Relaxed point defects in KCuHfSe3 (P21/m)

Each is one defect in a periodic cell, named by the atoms that it adds and removes. Nearby atoms may have rearranged, and its site needn't be the most stable one. Unless it was free, the lattice is the bulk crystal's, which may come from another functional.

One Se vacancy (Cu8Hf8K8Se23, charge +2), relaxed in r2SCAN:
47
Lattice="5.254 0 -8.8686 8.7261 -7.7677 -0.0593 -8.7261 -7.7677 0.0593" pbc="T T T"
Se 2.335 -10.713 -7.708
Se 11.081 -6.8 -7.732
Se 2.33 -2.885 -7.702
Se 6.044 -10.67 -7.589
Se 2.34 -6.799 -7.579
Se 6.041 -2.927 -7.585
Se -2.643 -6.796 -7.532
Hf 4.19 -12.668 -7.424
Hf 4.11 -8.837 -7.442
Hf 4.108 -4.756 -7.442
Hf 4.191 -0.926 -7.424
Se 6.082 -6.799 -7.327
K -0.179 -8.761 -6.622
K 8.593 -8.755 -6.6
K -0.183 -4.836 -6.62
K 8.596 -4.84 -6.606
Cu 3.417 -6.798 -5.472
Cu 2.963 -10.775 -5.388
Cu 2.968 -2.824 -5.384
Cu 2.993 -14.574 -5.331
Se 4.425 -12.637 -4.844
Se 4.443 -8.8 -4.832
Se -4.292 -8.735 -4.785
Se 4.446 -4.799 -4.83
Se 0.742 -10.628 -4.059
Se 9.552 -6.802 -4.127
Se 0.755 -2.971 -4.056
Cu 2.217 -12.586 -3.597
Cu 2.234 -1.012 -3.59
Cu 2.505 -9.19 -3.511
Cu 2.508 -4.419 -3.502
K 5.453 -10.726 -2.32
K -3.268 -10.646 -2.262
K 5.411 -6.804 -2.328
K -3.399 -6.8 -2.237
Hf 1.053 -14.572 -1.497
Hf 1.043 -10.701 -1.455
Hf 1.046 -2.9 -1.453
Se 7.898 -8.745 -1.37
Se -0.825 -12.628 -1.312
Se 2.865 -12.607 -1.252
Se -0.802 -8.655 -1.334
Se -0.801 -4.943 -1.334
Se -5.857 -8.76 -1.187
Se 2.863 -8.698 -1.236
Se 2.865 -4.901 -1.226
Hf 1.026 -6.799 -0.937

One Hf vacancy (Cu8Hf7K8Se24, charge -4), relaxed in r2SCAN:
47
Lattice="5.254 0 -8.8686 8.7261 -7.7677 -0.0593 -8.7261 -7.7677 0.0593" pbc="T T T"
Se 11.136 -6.793 -7.788
Se 2.388 -10.666 -7.595
Se 6.104 -10.63 -7.558
Se 2.366 -6.793 -7.62
Se 6.066 -6.787 -7.568
Se 6.1 -2.951 -7.559
Se 2.387 -2.919 -7.593
Hf 4.298 -12.692 -7.489
Se -2.623 -6.794 -7.469
Hf 4.292 -0.893 -7.491
Hf 4.183 -8.755 -7.407
Hf 4.184 -4.826 -7.408
K -0.158 -8.737 -6.686
K -0.156 -4.845 -6.682
K 8.65 -8.694 -6.582
K 8.654 -4.876 -6.577
Cu 2.939 -14.576 -5.348
Cu 2.998 -10.637 -5.254
Cu 2.99 -6.794 -5.282
Cu 2.995 -2.95 -5.247
Se 4.42 -12.602 -4.859
Se -4.3 -8.76 -4.795
Se 4.464 -8.708 -4.809
Se 4.46 -4.88 -4.81
Se 9.574 -6.791 -4.184
Se 0.784 -10.612 -4.061
Se 0.771 -6.793 -4.071
Se 0.773 -2.972 -4.061
Cu 2.186 -12.604 -3.559
Cu 2.243 -8.7 -3.567
Cu 2.241 -4.884 -3.566
Cu 2.193 -0.991 -3.573
K 5.382 -10.685 -2.304
K 5.562 -6.792 -2.286
K -3.348 -10.675 -2.237
K -3.556 -6.792 -2.223
Hf 1.072 -10.804 -1.46
Hf 1.035 -6.795 -1.472
Hf 1.068 -2.788 -1.463
Se -0.887 -12.484 -1.262
Se 7.841 -8.866 -1.321
Se -0.851 -8.698 -1.257
Se -0.856 -4.895 -1.254
Se 2.946 -12.455 -1.243
Se -5.784 -8.896 -1.186
Se 2.863 -8.681 -1.233
Se 2.862 -4.9 -1.232

One Hf vacancy (Cu8Hf7K8Se24, charge -3, atomic moments summing to 0.8 μB), loosely relaxed in r2SCAN:
47
Lattice="5.254 0 -8.8686 8.7261 -7.7677 -0.0593 -8.7261 -7.7677 0.0593" pbc="T T T"
Se 11.128 -6.781 -7.757
Hf 4.303 -12.698 -7.557
Se 2.401 -10.676 -7.614
Se 6.099 -10.65 -7.572
Se 2.36 -6.801 -7.615
Se 6.073 -6.791 -7.566
Se 2.381 -2.921 -7.591
Se 6.076 -2.935 -7.525
Hf 4.281 -0.903 -7.518
Hf 4.186 -8.752 -7.424
Se -2.634 -6.8 -7.445
Hf 4.171 -4.844 -7.396
K -0.153 -8.736 -6.677
K -0.157 -4.854 -6.675
K 8.634 -8.705 -6.621
K 8.637 -4.87 -6.626
Cu 2.952 -14.47 -5.3
Cu 3.001 -10.611 -5.266
Cu 2.986 -6.788 -5.275
Cu 2.982 -2.947 -5.242
Se 4.439 -12.584 -4.879
Se -4.363 -8.717 -4.778
Se 4.466 -8.714 -4.816
Se 4.443 -4.872 -4.796
Se 9.608 -6.807 -4.16
Se 0.801 -10.649 -4.078
Se 0.77 -6.792 -4.066
Se 0.764 -2.928 -4.039
Cu 2.24 -12.629 -3.634
Cu 2.243 -8.702 -3.574
Cu 2.221 -4.869 -3.556
Cu 2.203 -0.989 -3.523
K 5.39 -10.684 -2.283
K 5.505 -6.795 -2.256
K -3.342 -10.679 -2.24
K -3.507 -6.803 -2.198
Hf 1.091 -10.812 -1.462
Hf 1.031 -6.8 -1.468
Hf 1.068 -2.801 -1.426
Se -0.867 -12.519 -1.307
Se 2.943 -12.483 -1.281
Se 7.849 -8.841 -1.323
Se -0.841 -8.714 -1.276
Se -5.776 -8.914 -1.164
Se 2.86 -8.688 -1.236
Se -0.85 -4.886 -1.248
Se 2.853 -4.906 -1.223

One interstitial Se atom (Cu8Hf8K8Se25, charge -2), loosely relaxed in r2SCAN:
49
Lattice="5.254 0 -8.8686 8.7261 -7.7677 -0.0593 -8.7261 -7.7677 0.0593" pbc="T T T"
Se 11.202 -6.833 -7.754
Se 6.18 -10.875 -7.679
Se 2.521 -10.667 -7.665
Se 2.524 -6.818 -7.657
Se 6.193 -6.607 -7.651
Se 2.478 -2.885 -7.686
Se 6.172 -2.904 -7.596
Se -2.552 -6.802 -7.529
Hf 4.206 -12.606 -7.419
Hf 4.209 -4.874 -7.408
Hf 4.338 -0.97 -7.402
K 8.827 -8.737 -7.102
Hf 4.735 -8.742 -6.923
K 8.717 -4.884 -6.73
K -0.025 -4.81 -6.655
K 0.023 -8.736 -6.618
Cu 3.036 -14.634 -5.333
Cu 2.8 -10.92 -5.32
Cu 2.773 -6.556 -5.306
Cu 3.044 -2.86 -5.325
Se 6.622 -8.778 -5.149
Se 4.404 -12.66 -4.82
Se -4.185 -8.743 -4.751
Se 4.41 -4.834 -4.812
Se 3.577 -8.738 -4.621
Se 9.581 -6.836 -4.139
Se 0.858 -2.864 -4.079
Se 0.475 -10.834 -4.043
Se 0.467 -6.623 -4.032
Cu 2.186 -12.639 -3.575
Cu 2.185 -4.827 -3.571
Cu 2.33 -0.969 -3.581
Cu 1.512 -8.728 -3.493
K 5.496 -10.549 -2.642
K 5.475 -6.953 -2.638
K -3.273 -10.714 -2.212
K -3.265 -6.772 -2.216
Hf 1.108 -14.569 -1.505
Hf 0.945 -10.714 -1.492
Hf 0.935 -6.782 -1.476
Hf 1.108 -2.913 -1.506
Se 2.73 -8.741 -1.372
Se -0.854 -12.735 -1.302
Se 2.892 -12.579 -1.281
Se 7.98 -8.747 -1.336
Se 2.881 -4.904 -1.278
Se -0.855 -4.754 -1.291
Se -5.777 -8.741 -1.183
Se -0.841 -8.745 -1.017

One interstitial Se atom (Cu8Hf8K8Se25, charge -1, atomic moments summing to 0.7 μB), relaxed in r2SCAN:
49
Lattice="5.254 0 -8.8686 8.7261 -7.7677 -0.0593 -8.7261 -7.7677 0.0593" pbc="T T T"
Se 11.173 -6.822 -7.752
Se 6.178 -10.821 -7.669
Se 2.518 -10.653 -7.686
Se 2.519 -6.831 -7.677
Se 6.182 -6.661 -7.652
Se 2.446 -2.894 -7.69
Se 6.149 -2.907 -7.606
Se -2.575 -6.8 -7.545
Hf 4.212 -12.622 -7.427
Hf 4.213 -4.858 -7.423
Hf 4.301 -0.971 -7.417
Hf 4.595 -8.743 -7.096
K 8.761 -8.74 -6.905
K 8.688 -4.868 -6.731
K -0.045 -4.837 -6.658
K -0.023 -8.738 -6.631
Cu 3.038 -14.609 -5.337
Cu 2.829 -10.932 -5.341
Cu 2.825 -6.553 -5.326
Cu 3.041 -2.879 -5.334
Se 6.372 -8.765 -5.007
Se 4.442 -12.652 -4.835
Se -4.208 -8.743 -4.773
Se 4.449 -4.833 -4.833
Se 3.667 -8.744 -4.676
Se 0.589 -10.82 -4.067
Se 9.572 -6.829 -4.149
Se 0.593 -6.648 -4.059
Se 0.848 -2.874 -4.089
Cu 2.23 -12.661 -3.579
Cu 2.233 -4.809 -3.578
Cu 2.316 -0.969 -3.597
Cu 1.579 -8.737 -3.462
K 5.436 -10.615 -2.471
K 5.427 -6.871 -2.476
K -3.268 -10.697 -2.239
K -3.262 -6.787 -2.244
Hf 1.102 -14.582 -1.511
Hf 0.998 -10.731 -1.487
Hf 0.99 -6.762 -1.476
Hf 1.102 -2.9 -1.51
Se 7.964 -8.742 -1.354
Se -0.83 -12.705 -1.31
Se 2.903 -12.609 -1.273
Se 2.777 -8.74 -1.33
Se 2.896 -4.873 -1.27
Se -0.832 -4.783 -1.305
Se -5.785 -8.74 -1.198
Se -0.813 -8.743 -1.111

One interstitial K atom (Cu8Hf8K9Se24, charge +1), relaxed in r2SCAN:
49
Lattice="5.254 0 -8.8686 8.7261 -7.7677 -0.0593 -8.7261 -7.7677 0.0593" pbc="T T T"
Se 11.153 -6.779 -7.798
Se 2.497 -10.708 -7.709
Se 6.151 -10.682 -7.663
Se 2.491 -6.769 -7.708
Se 6.155 -6.789 -7.661
Se 2.434 -2.929 -7.74
Se -2.563 -6.837 -7.556
Se 6.152 -2.87 -7.617
Hf 4.289 -12.646 -7.45
Hf 4.287 -4.832 -7.45
Hf 4.206 -0.964 -7.469
Hf 4.301 -8.733 -7.449
K 0.147 -8.737 -7.171
K 8.636 -8.737 -6.699
K 8.645 -4.864 -6.72
K -0.082 -4.839 -6.662
Cu 2.975 -14.515 -5.389
Cu 3.132 -10.695 -5.376
Cu 3.125 -6.786 -5.375
Cu 2.976 -2.961 -5.39
Se 4.52 -12.66 -4.87
Se 4.529 -8.739 -4.881
Se 4.516 -4.821 -4.871
Se -4.433 -8.739 -4.805
K -1.436 -8.747 -4.524
Se 0.942 -10.714 -4.153
Se 0.931 -6.761 -4.152
Se 9.518 -6.757 -4.18
Se 0.79 -2.948 -4.122
Cu 2.323 -8.735 -3.653
Cu 2.13 -0.97 -3.67
Cu 2.331 -12.666 -3.624
Cu 2.324 -4.811 -3.629
K 5.464 -10.679 -2.379
K 5.466 -6.804 -2.38
K -3.378 -6.722 -2.151
K -3.381 -10.76 -2.148
Hf 1.071 -14.556 -1.547
Hf 1.125 -10.683 -1.545
Hf 1.122 -6.799 -1.544
Hf 1.075 -2.925 -1.548
Se -0.791 -8.742 -1.371
Se 7.94 -8.743 -1.399
Se -0.769 -12.611 -1.342
Se 2.913 -12.621 -1.279
Se -5.832 -8.737 -1.334
Se 2.932 -8.737 -1.307
Se -0.767 -4.864 -1.341
Se 2.91 -4.859 -1.283

One interstitial Hf atom (Cu8Hf9K8Se24, charge +4), loosely relaxed in r2SCAN:
49
Lattice="5.254 0 -8.8686 8.7261 -7.7677 -0.0593 -8.7261 -7.7677 0.0593" pbc="T T T"
Hf 4.497 -8.759 -7.78
Se 11.056 -6.762 -7.792
Se 2.324 -2.98 -7.729
Se 6.13 -10.731 -7.576
Se 2.412 -10.617 -7.624
Se -2.643 -6.904 -7.561
Se 2.411 -6.893 -7.626
Se 6.119 -6.775 -7.58
Se 6.08 -2.839 -7.622
Hf 4.278 -12.811 -7.463
Hf 4.272 -4.694 -7.47
Hf 4.071 -0.988 -7.462
K 8.578 -4.8 -6.678
K -0.146 -4.938 -6.615
K 8.61 -8.751 -6.541
Hf 1.898 -8.749 -5.851
Cu 2.896 -14.535 -5.39
Cu 2.898 -2.967 -5.389
Cu 3.189 -11.059 -5.34
Cu 3.204 -6.454 -5.327
K -1.543 -8.765 -5.012
Se 4.294 -8.752 -4.974
Se 4.585 -12.818 -4.855
Se 4.589 -4.683 -4.864
Se -4.538 -8.755 -4.794
Se 1.04 -10.635 -4.115
Se 1.028 -6.866 -4.122
Se 9.484 -6.746 -4.142
Se 0.76 -2.992 -4.082
Cu 2.354 -12.745 -3.574
Cu 2.361 -4.76 -3.577
Cu 2.088 -0.984 -3.547
Cu 2.337 -8.74 -3.228
K 5.448 -10.738 -2.374
K 5.45 -6.769 -2.375
K -3.445 -10.681 -2.115
K -3.444 -6.844 -2.128
Hf 1.015 -14.631 -1.517
Se -0.772 -8.763 -1.464
Hf 1.012 -2.889 -1.517
Hf 1.169 -10.784 -1.387
Se 7.848 -8.755 -1.406
Hf 1.157 -6.728 -1.389
Se -0.797 -12.578 -1.315
Se -0.81 -4.938 -1.317
Se 2.895 -12.677 -1.227
Se -5.917 -8.759 -1.176
Se 2.891 -4.837 -1.226
Se 2.932 -8.753 -1.027

One interstitial Hf atom (Cu8Hf9K8Se24, charge +3, atomic moments summing to 0.7 μB), relaxed in r2SCAN:
49
Lattice="5.254 0 -8.8686 8.7261 -7.7677 -0.0593 -8.7261 -7.7677 0.0593" pbc="T T T"
Se 11.07 -6.774 -7.795
Se 2.343 -2.966 -7.731
Se 2.392 -10.68 -7.649
Se 6.13 -10.739 -7.561
Hf 4.372 -8.756 -7.649
Se -2.631 -6.898 -7.556
Se 2.392 -6.827 -7.649
Se 6.127 -6.768 -7.564
Se 6.09 -2.838 -7.621
Hf 4.286 -12.781 -7.469
Hf 4.286 -4.724 -7.473
Hf 4.09 -0.984 -7.47
K 8.581 -4.804 -6.685
K 8.601 -8.752 -6.564
K -0.145 -4.931 -6.625
Hf 1.914 -8.75 -5.901
Cu 2.905 -14.536 -5.392
Cu 2.911 -2.966 -5.39
Cu 3.186 -11.059 -5.348
Cu 3.207 -6.455 -5.342
K -1.506 -8.763 -4.986
Se 4.593 -12.814 -4.862
Se 4.315 -8.755 -4.914
Se 4.599 -4.69 -4.865
Se -4.516 -8.753 -4.798
Se 1.041 -10.643 -4.12
Se 1.039 -6.863 -4.121
Se 9.482 -6.759 -4.15
Se 0.759 -2.985 -4.092
Cu 2.338 -12.749 -3.584
Cu 2.35 -4.758 -3.587
Cu 2.099 -0.988 -3.56
Cu 2.331 -8.752 -3.235
K 5.438 -10.734 -2.361
K 5.443 -6.774 -2.366
K -3.432 -10.682 -2.117
K -3.432 -6.836 -2.131
Hf 1.026 -14.616 -1.518
Se -0.786 -8.757 -1.461
Hf 1.028 -2.902 -1.52
Se 7.856 -8.757 -1.411
Se -0.805 -12.586 -1.335
Hf 1.122 -10.74 -1.344
Hf 1.119 -6.773 -1.349
Se -0.807 -4.925 -1.338
Se 2.887 -12.664 -1.246
Se -5.903 -8.756 -1.191
Se 2.884 -4.849 -1.244
Se 2.934 -8.753 -1.03

Se in place of one K atom (Cu8Hf8K7Se25, charge +1), loosely relaxed in r2SCAN:
48
Lattice="5.254 0 -8.8686 8.7261 -7.7677 -0.0593 -8.7261 -7.7677 0.0593" pbc="T T T"
Hf 4.227 -12.615 -7.611
Se 2.374 -10.695 -7.602
Se 6.074 -10.7 -7.555
Se 2.381 -6.808 -7.574
Se 11.148 -6.802 -7.577
Se 2.372 -2.908 -7.603
Se 6.063 -2.908 -7.555
Hf 4.217 -0.999 -7.609
Se -2.675 -6.799 -7.539
Se 6.084 -6.796 -7.5
Hf 4.189 -8.717 -7.381
Hf 4.188 -4.897 -7.383
K 8.571 -8.747 -6.572
K 8.571 -4.848 -6.571
K -0.17 -8.699 -6.533
K -0.161 -4.897 -6.535
Cu 3.199 -14.56 -5.154
Cu 2.814 -10.443 -5.25
Cu 3.022 -6.799 -5.226
Cu 2.831 -3.122 -5.25
Se 4.383 -12.425 -4.839
Se -4.326 -8.922 -4.773
Se 4.459 -8.77 -4.761
Se 4.453 -4.82 -4.765
Se 9.641 -6.798 -4.115
Se 0.744 -10.645 -3.999
Se 0.822 -6.791 -3.989
Se 0.751 -2.943 -4
Se -3.314 -6.781 -3.922
Cu 2.246 -12.535 -3.574
Cu 2.258 -1.064 -3.578
Cu 2.241 -8.698 -3.481
Cu 2.251 -4.891 -3.483
K 5.363 -6.797 -2.259
K 5.41 -10.826 -2.197
K -3.31 -10.527 -2.132
Hf 1.148 -14.571 -1.484
Hf 1.091 -10.635 -1.419
Se 7.89 -8.742 -1.404
Hf 1.05 -6.797 -1.406
Hf 1.086 -2.96 -1.423
Se -0.831 -12.628 -1.343
Se 2.872 -12.614 -1.222
Se -5.851 -8.755 -1.161
Se -0.81 -8.712 -1.222
Se 2.908 -8.738 -1.162
Se -0.815 -4.883 -1.224
Se 2.904 -4.851 -1.161

Se in place of one K atom (Cu8Hf8K7Se25, charge -1), loosely relaxed in r2SCAN:
48
Lattice="5.254 0 -8.8686 8.7261 -7.7677 -0.0593 -8.7261 -7.7677 0.0593" pbc="T T T"
Se 10.976 -6.736 -7.782
Se 2.337 -10.59 -7.616
Se -2.774 -6.788 -7.574
Se 2.389 -6.777 -7.558
Se 2.311 -2.932 -7.608
Se 6.004 -2.825 -7.564
Hf 4.075 -0.931 -7.588
Se 6.068 -10.7 -7.527
Se 6.117 -6.753 -7.486
Hf 4.11 -12.576 -7.402
Hf 4.195 -4.855 -7.373
Hf 4.21 -8.704 -7.34
K 8.55 -8.741 -6.576
K 8.535 -4.736 -6.56
K -0.236 -8.673 -6.451
K -0.282 -4.932 -6.403
Cu 2.837 -14.447 -5.381
Cu 2.996 -10.665 -5.277
Cu 2.954 -3.05 -5.278
Cu 3.086 -6.785 -5.236
Se -4.547 -8.655 -4.885
Se 4.355 -12.646 -4.847
Se 4.501 -8.761 -4.757
Se 4.51 -4.809 -4.776
Se 9.449 -6.742 -4.104
Se 0.841 -10.613 -3.982
Se -2.428 -8.063 -4.038
Se 0.91 -6.776 -3.957
Se 0.825 -2.903 -4.011
Cu 2.212 -12.59 -3.525
Cu 2.332 -8.718 -3.491
Cu 2.304 -4.833 -3.488
Cu 2.153 -0.899 -3.497
K 5.404 -10.929 -2.299
K 5.403 -6.747 -2.305
K -3.306 -10.441 -2.155
Hf 1.02 -14.511 -1.465
Hf 1.096 -10.648 -1.406
Se 7.837 -8.752 -1.429
Hf 1.125 -6.784 -1.378
Hf 1.07 -2.904 -1.414
Se -0.853 -12.545 -1.288
Se 2.852 -12.647 -1.183
Se -0.713 -8.691 -1.156
Se 2.965 -8.741 -1.151
Se -0.77 -4.874 -1.222
Se 2.932 -4.783 -1.152
Se -5.905 -8.675 -1.139

Se in place of one K atom (Cu8Hf8K7Se25, charge -2, atomic moments summing to 0.7 μB), loosely relaxed in r2SCAN:
48
Lattice="5.254 0 -8.8686 8.7261 -7.7677 -0.0593 -8.7261 -7.7677 0.0593" pbc="T T T"
Se 10.931 -6.846 -7.781
Se 2.267 -10.576 -7.663
Se -2.851 -6.786 -7.625
Se 2.337 -3.016 -7.648
Hf 3.995 -12.62 -7.452
Se 6.005 -10.765 -7.547
Se 2.403 -6.812 -7.521
Se 6.052 -2.852 -7.518
Hf 4.192 -8.751 -7.365
Se 6.14 -6.836 -7.445
Hf 4.073 -0.992 -7.425
Hf 4.226 -4.882 -7.343
K 8.534 -8.867 -6.563
K -0.183 -4.924 -6.587
K 8.558 -4.782 -6.587
K -0.668 -8.521 -5.976
Cu 2.79 -14.626 -5.377
Cu 2.922 -10.67 -5.332
Cu 2.991 -2.942 -5.305
Cu 3.172 -6.807 -5.218
Se 4.221 -12.723 -4.916
Se 4.491 -8.851 -4.77
Se -4.413 -8.706 -4.81
Se 4.546 -4.805 -4.755
Se -1.959 -5.983 -4.153
Se 9.368 -6.838 -4.129
Se 0.798 -10.635 -3.997
Se 0.83 -2.984 -3.994
Se 1.011 -6.773 -3.895
Cu 2.099 -12.683 -3.576
Cu 2.162 -0.971 -3.551
Cu 2.348 -8.775 -3.46
Cu 2.388 -4.815 -3.476
K 5.55 -11.168 -2.445
K 5.399 -6.853 -2.315
K -3.32 -10.359 -2.23
Hf 0.957 -14.594 -1.485
Hf 1.037 -10.698 -1.402
Se 7.821 -8.84 -1.374
Hf 1.085 -2.924 -1.405
Se 2.797 -12.689 -1.253
Se -0.932 -12.578 -1.339
Hf 1.211 -6.818 -1.337
Se -5.911 -8.674 -1.153
Se -0.745 -8.686 -1.205
Se 2.972 -8.857 -1.121
Se -0.666 -4.924 -1.122
Se 3.002 -4.803 -1.132

Se in place of one Cu atom (Cu7Hf8K8Se25, charge +3), loosely relaxed in r2SCAN:
48
Lattice="5.254 0 -8.8686 8.7261 -7.7677 -0.0593 -8.7261 -7.7677 0.0593" pbc="T T T"
Se 6.094 -10.661 -7.56
Se 2.348 -6.784 -7.648
Se 6.06 -6.798 -7.565
Se 11.122 -6.78 -7.597
Se 2.353 -2.926 -7.646
Se 6.062 -2.911 -7.565
Hf 4.202 -12.617 -7.541
Se 2.388 -10.696 -7.537
Se -2.628 -6.809 -7.502
Hf 4.159 -8.677 -7.402
Hf 4.186 -4.855 -7.396
Hf 4.165 -1.031 -7.395
K 8.577 -8.767 -6.719
K 8.491 -4.852 -6.666
K -0.159 -8.71 -6.644
K -0.172 -4.852 -6.447
Cu 2.999 -6.777 -5.307
Cu 2.997 -2.932 -5.304
Cu 3.16 -14.497 -5.182
Cu 3.143 -10.759 -5.173
Se 4.795 -12.621 -4.981
Se -4.257 -8.762 -4.76
Se 4.457 -8.72 -4.825
Se 4.44 -4.856 -4.818
Se 9.445 -7.058 -4.074
Se 0.723 -10.42 -4.008
Se 0.841 -6.802 -4.028
Se 0.838 -2.904 -4.03
Se 2.059 -12.638 -3.931
Cu 2.317 -8.696 -3.578
Cu 2.265 -4.853 -3.572
Cu 2.315 -1.017 -3.588
K 5.429 -10.68 -2.317
K -3.295 -6.791 -2.26
K 5.396 -6.788 -2.29
K -3.328 -10.692 -2.234
Se 2.78 -12.616 -1.558
Se -0.8 -12.62 -1.355
Se 7.845 -8.801 -1.353
Hf 1.081 -6.736 -1.428
Hf 1.081 -2.968 -1.428
Hf 0.931 -14.745 -1.298
Hf 0.931 -10.489 -1.303
Se -0.885 -8.67 -1.301
Se -0.817 -4.853 -1.289
Se -5.849 -8.739 -1.154
Se 2.877 -8.727 -1.207
Se 2.91 -4.851 -1.213

Se in place of one Cu atom (Cu7Hf8K8Se25, charge +1), loosely relaxed in r2SCAN:
48
Lattice="5.254 0 -8.8686 8.7261 -7.7677 -0.0593 -8.7261 -7.7677 0.0593" pbc="T T T"
Se 11.151 -6.741 -7.656
Se 2.422 -10.649 -7.596
Se -2.638 -6.801 -7.613
Se 2.387 -6.759 -7.631
Se 6.105 -6.76 -7.568
Se 2.393 -2.921 -7.622
Se 6.104 -10.596 -7.549
Se 6.1 -2.884 -7.53
Hf 4.277 -12.572 -7.415
Hf 4.201 -8.684 -7.42
Hf 4.207 -4.833 -7.389
Hf 4.191 -0.951 -7.381
K 8.653 -8.779 -6.876
K 8.576 -4.813 -6.759
K -0.116 -8.705 -6.609
K -0.205 -4.861 -6.527
Cu 3.295 -14.44 -5.319
Cu 3.058 -6.758 -5.295
Cu 2.957 -2.916 -5.264
Cu 3.115 -10.654 -5.22
Se 4.693 -12.519 -4.896
Se 4.533 -8.668 -4.835
Se 4.462 -4.819 -4.8
Se -4.352 -8.729 -4.703
Se 1.507 -13.414 -4.07
Se 0.99 -10.625 -4.015
Se 8.734 -7.432 -3.991
Se 0.872 -6.83 -4.044
Se 0.806 -2.992 -4.025
Cu 2.097 -0.914 -3.707
Cu 2.38 -8.688 -3.603
Cu 2.277 -4.883 -3.578
K 5.379 -10.683 -2.271
K 5.459 -6.754 -2.268
K -3.322 -10.622 -2.178
K -3.36 -6.723 -2.202
Hf 1.02 -14.488 -1.544
Hf 1.079 -6.778 -1.412
Hf 1.048 -2.907 -1.382
Se -0.794 -12.53 -1.313
Hf 1.185 -10.673 -1.329
Se -5.908 -8.676 -1.28
Se -0.767 -8.718 -1.297
Se -0.802 -4.844 -1.272
Se 7.876 -8.783 -1.248
Se 2.948 -8.665 -1.227
Se 2.898 -4.813 -1.222
Se 2.908 -12.557 -1.027

Se in place of one Hf atom (Cu8Hf7K8Se25, charge -2), relaxed in r2SCAN:
48
Lattice="5.254 0 -8.8686 8.7261 -7.7677 -0.0593 -8.7261 -7.7677 0.0593" pbc="T T T"
Se 2.39 -10.723 -7.66
Se 11.09 -6.804 -7.669
Se 6.105 -10.65 -7.574
Se -2.685 -6.882 -7.574
Se 2.331 -6.845 -7.616
Se 6.062 -6.799 -7.554
Hf 4.245 -12.669 -7.452
Se 2.3 -3.004 -7.523
Se 6.045 -2.991 -7.537
Hf 4.203 -8.757 -7.443
Hf 4.148 -4.886 -7.366
Hf 4.128 -1.066 -7.424
K -0.185 -8.783 -6.621
K -0.225 -4.898 -6.644
K 8.583 -8.714 -6.541
K 8.59 -4.866 -6.539
Cu 3.06 -14.58 -5.274
Cu 3.053 -10.691 -5.327
Cu 2.962 -6.799 -5.281
Cu 2.999 -2.976 -5.23
Se 4.543 -12.65 -4.889
Se 4.441 -8.719 -4.85
Se -4.253 -8.791 -4.757
Se 4.433 -4.911 -4.769
Se 0.749 -6.79 -4.075
Se 9.698 -6.731 -4.065
Se 0.721 -2.967 -4.064
Se 0.873 -10.622 -4.05
Cu 2.26 -8.663 -3.567
Cu 2.202 -4.876 -3.556
Cu 2.234 -1.089 -3.642
Cu 2.413 -12.465 -3.547
K 5.517 -10.696 -2.613
K 5.556 -6.796 -2.261
K -3.358 -10.69 -2.189
K -3.575 -6.807 -2.137
Hf 1.264 -10.608 -1.458
Hf 1.006 -6.774 -1.485
Hf 0.885 -2.941 -1.459
Se 1.036 -14.532 -1.436
Se -0.675 -12.575 -1.289
Se -0.844 -8.73 -1.296
Se 3.222 -12.127 -1.224
Se 7.647 -9.073 -1.238
Se -6.002 -8.832 -1.182
Se 2.934 -8.533 -1.241
Se -0.938 -4.952 -1.249
Se 2.822 -4.844 -1.222

Se in place of one Hf atom (Cu8Hf7K8Se25, charge -4), loosely relaxed in r2SCAN:
48
Lattice="5.254 0 -8.8686 8.7261 -7.7677 -0.0593 -8.7261 -7.7677 0.0593" pbc="T T T"
Se 2.425 -10.687 -7.564
Se 2.341 -6.799 -7.596
Se 6.028 -6.793 -7.598
Se 11.166 -6.799 -7.607
Se 2.415 -2.9 -7.563
Se 6.123 -10.612 -7.494
Se 6.118 -2.978 -7.492
Hf 4.35 -12.679 -7.416
Hf 4.186 -8.742 -7.369
Se -2.572 -6.8 -7.357
Hf 4.176 -4.85 -7.368
Hf 4.345 -0.913 -7.419
K 8.694 -8.751 -6.657
K 8.71 -4.815 -6.727
K -0.134 -8.767 -6.593
K -0.135 -4.827 -6.593
Cu 2.938 -6.803 -5.255
Cu 3.003 -14.569 -5.189
Cu 3.022 -10.626 -5.228
Cu 3.019 -2.967 -5.229
Se 4.504 -12.577 -4.77
Se 4.429 -8.692 -4.776
Se 4.416 -4.909 -4.776
Se -4.225 -8.785 -4.713
Se 7.78 -6.731 -4.523
Se 0.791 -10.667 -3.995
Se 0.726 -6.796 -4.044
Se 0.78 -2.929 -3.991
Se 1.239 -14.56 -3.544
Cu 2.402 -12.409 -3.456
Cu 2.207 -8.712 -3.549
Cu 2.201 -4.884 -3.548
Cu 2.392 -1.187 -3.468
K -3.244 -10.767 -2.256
K 5.482 -10.598 -2.307
K 5.566 -6.796 -2.167
K -3.518 -6.796 -2.122
Hf 1.108 -10.789 -1.386
Hf 1.009 -6.801 -1.449
Hf 1.105 -2.806 -1.381
Se -0.789 -12.529 -1.156
Se 7.934 -8.833 -1.217
Se -0.843 -8.729 -1.232
Se 2.86 -8.653 -1.214
Se -0.848 -4.868 -1.227
Se 2.859 -4.934 -1.217
Se 3.072 -12.343 -1.119
Se -5.662 -9.009 -1.07
